Relaxed surfaces of InSnCo2W4 (Cmcm)

Miller indices refer to the conventional cell with roughly a = 4.4 Å, b = 27.3 Å, c = 4.4 Å. A slab's termination, or an adsorbate's site, needn't be the most stable one. Unless it was free, the lattice is the bulk crystal's, which may come from another functional.

A (010) slab (8 Co, 4 In, 4 Sn and 16 W atoms), relaxed in r2SCAN:
32
Lattice="4.4339 0 0 0 4.4338 0 0 0 39.0678" pbc="T T F"
Sn 1.108 0 7.181
In 3.325 2.217 7.374
Co 3.325 0 9.025
Co 1.108 2.217 9.029
W 1.108 0 10.362
W 3.325 2.217 10.393
W 3.325 0 11.94
W 1.108 2.217 11.941
W 1.108 0 13.548
W 3.325 2.217 13.549
W 3.325 0 15.089
W 1.108 2.217 15.089
Co 1.108 0 16.497
Co 3.325 2.217 16.499
Sn 3.325 0 18.073
In 1.108 2.217 18.124
In 3.325 0 20.944
Sn 1.108 2.217 20.995
Co 1.108 0 22.569
Co 3.325 2.217 22.571
W 3.325 0 23.98
W 1.108 2.217 23.98
W 1.108 0 25.52
W 3.325 2.217 25.521
W 3.325 0 27.128
W 1.108 2.217 27.129
W 1.108 0 28.676
W 3.325 2.217 28.707
Co 3.325 0 30.04
Co 1.108 2.217 30.045
In 1.108 0 31.695
Sn 3.325 2.217 31.888
